Relaxed point defects in TiVO3 (R3c)

Each is one defect in a periodic cell, named by the atoms that it adds and removes. Nearby atoms may have rearranged, and its site needn't be the most stable one. Unless it was free, the lattice is the bulk crystal's, which may come from another functional.

One O vacancy (O47Ti16V16), relaxed in r2SCAN+U:
79
Lattice="5.0787 8.7966 0 5.0787 -8.7966 0 0 23.4576 -9.3157" pbc="T T T"
V 5.075 20.536 -8.864
V 7.606 24.924 -8.861
V 2.526 24.927 -8.848
V 5.084 29.334 -8.849
O 5.927 13.383 -7.872
O 3.5 14.57 -7.901
O 5.75 16.085 -7.885
O 3.404 17.74 -7.897
O 8.488 17.754 -7.907
O 0.962 18.959 -7.908
O 6.081 18.999 -7.916
O 3.227 20.475 -7.907
O 8.327 20.48 -7.906
O 5.953 22.151 -7.908
O 3.498 23.353 -7.903
O 5.765 24.87 -7.908
Ti 7.599 13.197 -7
Ti 5.086 17.643 -7.036
Ti 7.619 21.994 -7.002
Ti 5.073 26.39 -7
V 5.029 14.735 -6.467
V 2.53 19.057 -6.531
V 7.628 19.068 -6.527
V 5.074 23.456 -6.529
O 4.195 7.486 -5.575
O 6.642 8.692 -5.59
O 4.383 10.207 -5.572
O 1.66 11.883 -5.581
O 6.738 11.884 -5.575
O 4.108 13.094 -5.567
O 9.184 13.085 -5.577
O 1.861 14.598 -5.592
O 6.915 14.607 -5.574
O 6.648 17.508 -5.583
O 4.379 18.994 -5.596
Ti 5.075 11.733 -4.668
Ti 7.597 16.134 -4.68
Ti 5.076 20.516 -4.676
Ti 7.552 7.326 -4.64
V 5.013 17.508 -4.277
V 5.072 8.793 -4.198
V 2.533 13.184 -4.198
V 7.614 13.192 -4.198
O 5.928 1.583 -3.278
O 3.497 2.82 -3.253
O 5.766 4.337 -3.252
O 0.959 7.221 -3.256
O 3.228 8.742 -3.255
O 8.317 8.736 -3.256
O 3.41 6.02 -3.247
O 8.48 6.012 -3.239
O 6.037 7.238 -3.218
O 5.949 10.413 -3.243
O 3.497 11.616 -3.245
O 5.769 13.136 -3.245
Ti 2.51 10.255 -2.357
Ti 5.063 5.854 -2.333
Ti 7.613 10.254 -2.34
Ti 5.066 14.657 -2.343
V 5.071 2.918 -1.883
V 2.534 7.332 -1.876
V 7.617 7.334 -1.859
V 5.07 11.723 -1.868
O 4.2 -4.245 -0.913
O 6.65 -3.032 -0.925
O 4.38 -1.518 -0.921
O 1.655 0.158 -0.906
O 6.734 0.157 -0.924
O 4.097 1.363 -0.915
O 9.179 1.36 -0.918
O 1.837 2.883 -0.916
O 6.909 2.876 -0.927
O 4.215 4.554 -0.919
O 6.65 5.764 -0.913
O 4.374 7.281 -0.91
Ti 5.071 0.002 -0.01
Ti 10.143 0.005 -0.004
Ti 2.541 4.404 -0.019
Ti 7.607 4.397 -0.015

One Ti vacancy (O48Ti15V16, net moment 2 μB), relaxed in r2SCAN+U:
79
Lattice="5.0787 8.7966 0 5.0787 -8.7966 0 0 23.4576 -9.3157" pbc="T T T"
V 5.079 20.525 -8.87
V 2.445 24.874 -8.87
V 7.708 24.867 -8.87
V 5.083 29.429 -8.87
O 3.409 17.738 -7.924
O 8.464 17.674 -7.931
O 0.916 19.02 -7.931
O 6.053 18.974 -7.91
O 3.248 20.457 -7.91
O 8.328 20.473 -7.924
O 5.935 22.145 -7.91
O 3.5 23.365 -7.924
O 5.856 24.883 -7.931
O 5.958 13.175 -7.812
O 3.352 14.642 -7.812
O 5.926 16.166 -7.812
Ti 5.092 17.582 -7.001
Ti 2.523 21.985 -7.001
Ti 7.621 22.009 -7.001
Ti 5.079 26.39 -7.017
V 5.079 14.661 -6.652
V 2.528 19.052 -6.548
V 7.63 19.054 -6.548
V 5.078 23.471 -6.548
O 4.195 7.492 -5.607
O 6.65 8.683 -5.607
O 4.391 10.214 -5.607
O 1.662 11.863 -5.568
O 4.098 13.108 -5.599
O 9.21 13.102 -5.568
O 6.914 14.588 -5.599
O 4.224 16.287 -5.599
O 4.363 19.019 -5.568
O 6.777 11.852 -5.543
O 1.797 14.594 -5.543
O 6.662 17.537 -5.543
Ti 5.081 11.757 -4.7
Ti 2.563 16.111 -4.7
Ti 7.592 16.115 -4.7
Ti 5.079 20.525 -4.669
V 5.079 8.797 -4.235
V 2.516 13.19 -4.192
V 7.634 13.177 -4.192
V 5.086 17.616 -4.192
O 3.412 6.018 -3.288
O 8.485 6.018 -3.263
O 0.969 7.235 -3.263
O 6.067 7.25 -3.27
O 3.245 8.714 -3.27
O 8.318 8.743 -3.288
O 5.924 10.425 -3.27
O 3.506 11.629 -3.288
O 5.781 13.136 -3.263
O 5.913 1.658 -3.171
O 3.558 2.847 -3.171
O 5.765 4.292 -3.171
Ti 5.06 5.955 -2.367
Ti 2.627 10.234 -2.367
Ti 7.549 10.202 -2.367
Ti 5.079 14.661 -2.373
V 2.561 7.304 -1.87
V 7.631 7.362 -1.87
V 5.045 11.724 -1.87
V 5.079 2.932 -1.8
O 1.897 0.263 -0.967
O 8.982 1.511 -0.967
O 4.358 7.023 -0.967
O 4.188 -4.229 -0.942
O 6.647 -3.055 -0.942
O 4.401 -1.512 -0.942
O 6.757 0.135 -0.905
O 1.817 2.877 -0.905
O 6.662 5.785 -0.905
O 4.157 1.438 -0.846
O 6.834 2.881 -0.846
O 4.245 4.478 -0.846
Ti 5.099 -0.015 -0.02
Ti 2.517 4.388 -0.02
Ti 7.621 4.423 -0.02
